Relaxed surfaces of Y7C3F6N3Th2 (P3m1)

Miller indices refer to the conventional cell with roughly a = 3.6 Å, c = 27.9 Å. A slab's termination, or an adsorbate's site, needn't be the most stable one. Unless it was free, the lattice is the bulk crystal's, which may come from another functional.

A (0001) slab (3 C, 6 F, 3 N, 2 Th and 7 Y atoms), relaxed in r2SCAN with the first 13 atoms held:
21
Lattice="3.6364 0 0 -1.8182 3.1492 0 0 0 42.139" pbc="T T F"
N 0 0 13.351
Y 0 2.099 14.433
F 1.818 1.05 15.557
F 0 2.099 16.955
Y 1.818 1.05 18.067
N 0 0 19.179
Th 0 2.099 20.988
C 1.818 1.05 22.485
Th 0 0 23.972
N 0 2.099 25.769
Y 1.818 1.05 26.904
F 0 0 27.974
F 1.818 1.05 29.396
F 1.818 1.05 7.817
Y 0 0 8.939
C 0 2.099 10.302
Y 1.818 1.05 11.649
Y 0 0 30.54
C 0 2.099 31.882
Y 1.818 1.05 33.25
F 0 0 34.376

A (01-13) slab (12 C, 24 F, 12 N, 8 Th and 28 Y atoms), relaxed in r2SCAN with the first 36 atoms held:
84
Lattice="3.6364 0 0 -1.8182 29.5189 0 0 0 28.9998" pbc="T T F"
N 1.818 16.73 12.075
F 0 12.963 12.239
F 0 26.07 12.243
Y 0 6.033 12.364
Y 1.818 2.236 12.539
Th 0 18.78 12.49
C 1.818 7.64 12.929
C 1.818 20.534 13.005
F 0 3.58 13.193
Y 0 9.268 13.487
Th 0 22.279 13.524
F 0 14.959 13.781
F 0 28.089 13.777
N 1.818 11.208 13.94
N 1.818 24.317 13.943
Y 0 -0.001 14.402
Y 1.818 16.348 14.419
Y 0 12.57 14.588
Y 0 25.729 14.575
F 0 5.623 14.719
C 1.818 1.598 14.97
N 0 17.738 15.058
F 1.818 13.971 15.223
F 1.818 27.078 15.227
Y 1.818 7.041 15.348
Y 0 3.244 15.523
Th 1.818 19.787 15.474
C 0 8.648 15.913
C 0 21.542 15.989
F 1.818 4.588 16.176
Y 1.818 10.276 16.471
Th 1.818 23.287 16.507
F 1.818 15.967 16.764
F 1.818 29.097 16.761
N 0 12.216 16.923
N 0 25.325 16.927
F 0 26.137 7.678
F 0 3.665 8.644
N 1.818 22.594 8.553
Y 0 23.831 8.625
Y 1.818 27.522 8.566
C 0 29.045 9.11
F 1.818 25.283 9.363
Y 0 1.236 9.532
Y 1.818 5.054 9.486
Th 1.818 17.767 9.553
C 0 19.248 10.003
C 0 6.563 10.074
F 1.818 2.574 10.172
Th 1.818 21.287 10.311
Y 1.818 8.294 10.587
F 1.818 13.95 10.751
F 1.818 27.168 10.856
N 0 23.285 11.058
N 0 10.134 11.235
Y 0 28.539 11.435
Y 0 15.237 11.481
Y 1.818 11.514 11.623
Y 1.818 24.705 11.601
F 1.818 4.582 11.708
C 0 0.636 11.986
Y 1.818 1.049 17.401
Y 0 17.404 17.386
Y 1.818 13.581 17.499
Y 1.818 26.835 17.507
F 1.818 6.638 17.742
C 0 2.687 17.846
N 1.818 18.764 17.965
F 0 14.913 18.137
Y 0 8.052 18.319
F 0 28.079 18.257
Y 1.818 4.248 18.422
Th 0 20.821 18.667
C 1.818 9.745 18.782
C 1.818 22.838 18.999
F 0 5.522 19.286
Y 0 11.255 19.277
Th 0 24.318 19.444
F 0 16.766 19.677
N 1.818 13.255 19.775
Y 1.818 18.299 20.347
Y 0 14.585 20.359
N 0 19.502 20.445
F 1.818 15.779 21.343

A (0001) slab (3 C, 6 F, 3 N, 2 Th and 7 Y atoms), relaxed in r2SCAN with the first 13 atoms held:
21
Lattice="3.6364 0 0 -1.8182 3.1492 0 0 0 42.1642" pbc="T T F"
F 0 0 12.743
F 1.818 1.05 14.19
Y 0 0 15.332
C 0 2.099 16.674
Y 1.818 1.05 18.037
N 0 0 19.731
Y 0 2.099 20.813
F 1.818 1.05 21.937
F 0 2.099 23.336
Y 1.818 1.05 24.447
N 0 0 25.559
Th 0 2.099 27.368
C 1.818 1.05 28.866
F 1.818 1.05 7.791
Y 0 0 8.918
C 0 2.099 10.28
Y 1.818 1.05 11.638
Th 0 0 30.358
N 0 2.099 32.153
Y 1.818 1.05 33.271
F 0 0 34.416

A (01-13) slab (12 C, 24 F, 12 N, 8 Th and 28 Y atoms), relaxed in r2SCAN with the first 33 atoms held:
84
Lattice="3.6364 0 0 -1.8182 29.5189 0 0 0 27.301" pbc="T T F"
Y 0 -0.001 11.419
Y 1.818 16.348 11.436
Y 0 12.57 11.604
Y 0 25.729 11.591
F 0 5.623 11.735
C 1.818 1.598 11.987
N 0 17.738 12.075
F 1.818 13.971 12.239
F 1.818 27.078 12.243
Y 1.818 7.041 12.364
Y 0 3.244 12.539
Th 1.818 19.787 12.49
C 0 8.648 12.929
C 0 21.542 13.005
F 1.818 4.588 13.193
Y 1.818 10.276 13.487
Th 1.818 23.287 13.524
F 1.818 15.967 13.781
F 1.818 29.097 13.777
N 0 12.216 13.94
N 0 25.325 13.943
Y 1.818 1.007 14.402
Y 0 17.356 14.419
Y 1.818 13.577 14.588
Y 1.818 26.736 14.575
F 1.818 6.631 14.719
C 0 2.606 14.97
N 1.818 18.746 15.058
F 0 14.979 15.223
F 0 28.086 15.227
Y 0 8.049 15.348
Y 1.818 4.251 15.523
Th 0 20.795 15.474
F 1.818 14.579 7.41
F 1.818 27.096 7.661
N 0 10.447 8.545
Y 0 15.37 8.517
Y 0 28.508 8.544
F 1.818 4.459 8.61
N 0 23.57 8.551
Y 1.818 24.817 8.62
Y 1.818 11.526 8.699
C 0 0.499 9.091
F 0 13.266 9.147
N 1.818 16.819 9.202
F 0 26.258 9.347
Y 1.818 2.222 9.511
Y 0 5.949 9.485
Th 0 18.724 9.494
C 1.818 20.235 10.041
C 1.818 7.392 10.055
F 0 3.549 10.217
Y 0 9.181 10.336
Th 0 22.279 10.318
F 0 15.048 10.775
F 0 28.133 10.839
N 1.818 11.275 11.13
N 1.818 24.291 11.063
C 1.818 9.648 16.005
C 1.818 22.507 16.088
F 0 5.663 16.227
Y 0 11.258 16.381
Th 0 24.341 16.493
F 0 16.994 16.729
F 1.818 0.602 16.79
N 1.818 13.305 16.983
N 1.818 26.302 16.956
Y 0 2.06 17.398
Y 1.818 18.42 17.388
Y 0 14.73 17.527
Y 0 27.807 17.536
C 1.818 3.697 17.849
F 0 7.657 17.775
N 0 19.87 17.827
F 1.818 16.109 18.23
Y 1.818 9.01 18.303
F 1.818 29.033 18.273
Y 0 5.247 18.439
Th 1.818 21.81 18.431
C 0 10.741 18.767
C 0 23.631 18.985
Y 1.818 12.144 19.199
F 1.818 6.535 19.291
Th 1.818 25.196 19.429

A (01-12) slab (12 C, 24 F, 12 N, 8 Th and 28 Y atoms), relaxed in r2SCAN with the first 31 atoms held:
84
Lattice="3.6364 0 0 0 28.6666 0 0 0 27.7289" pbc="T T F"
C 0 8.444 11.612
N 0 17.573 11.708
Y 0 25.571 12.058
Y 1.818 0.691 12.282
Y 1.818 10.004 12.336
Th 1.818 19.568 12.334
F 1.818 26.845 12.847
C 0 2.222 13.013
N 0 11.887 12.988
C 0 21.26 13.029
F 1.818 6.252 13.181
F 1.818 15.635 13.22
Y 1.818 3.801 13.733
Th 1.818 22.942 13.727
Y 1.818 13.174 13.774
Y 0 7.596 13.955
Y 0 16.95 14
N 0 24.925 14.356
F 0 5.07 14.523
F 1.818 0.027 14.583
F 0 14.501 14.551
C 1.818 9.136 14.684
N 1.818 18.265 14.78
Y 1.818 26.263 15.131
Y 0 1.383 15.354
Y 0 10.696 15.408
Th 0 20.26 15.406
F 0 27.537 15.92
C 1.818 2.914 16.085
N 1.818 12.579 16.06
C 1.818 21.952 16.101
Y 0 15.503 8.043
Y 0 6.262 8.068
F 0 4.058 8.283
F 1.818 27.23 8.268
F 0 13.411 8.375
C 1.818 7.594 8.664
N 1.818 16.746 8.78
N 0 23.693 8.803
Y 1.818 24.936 8.996
Th 0 18.731 9.246
Y 0 28.575 9.315
Y 0 9.357 9.406
C 1.818 20.187 9.938
F 0 26.276 9.882
C 1.818 1.33 9.992
F 0 5.606 10.237
N 1.818 11.008 10.165
F 0 14.99 10.267
Y 0 3.049 10.396
Th 0 22.238 10.414
Y 0 12.404 10.599
Y 1.818 6.88 10.948
Y 1.818 16.166 11.021
F 1.818 4.275 11.373
N 1.818 24.176 11.38
F 1.818 13.799 11.462
F 0 27.998 11.579
F 0 16.431 16.327
F 0 7.026 16.36
Y 0 4.518 16.731
Y 0 13.89 16.746
Th 0 23.7 16.767
Y 1.818 8.328 17.202
Y 1.818 17.722 17.224
F 1.818 5.721 17.487
F 1.818 15.183 17.458
N 1.818 25.601 17.475
F 0 0.796 17.691
C 0 10.031 17.694
N 0 19.221 17.651
Y 0 27.014 18.195
Y 1.818 11.415 18.305
Y 1.818 2.094 18.37
Th 1.818 21.009 18.435
N 0 13.49 19.029
F 1.818 28.244 18.99
C 0 3.765 19.058
C 0 22.752 19.176
F 1.818 7.296 19.418
F 1.818 16.787 19.357
Y 1.818 5.142 19.648
Y 1.818 14.628 19.66
Th 1.818 24.257 19.79
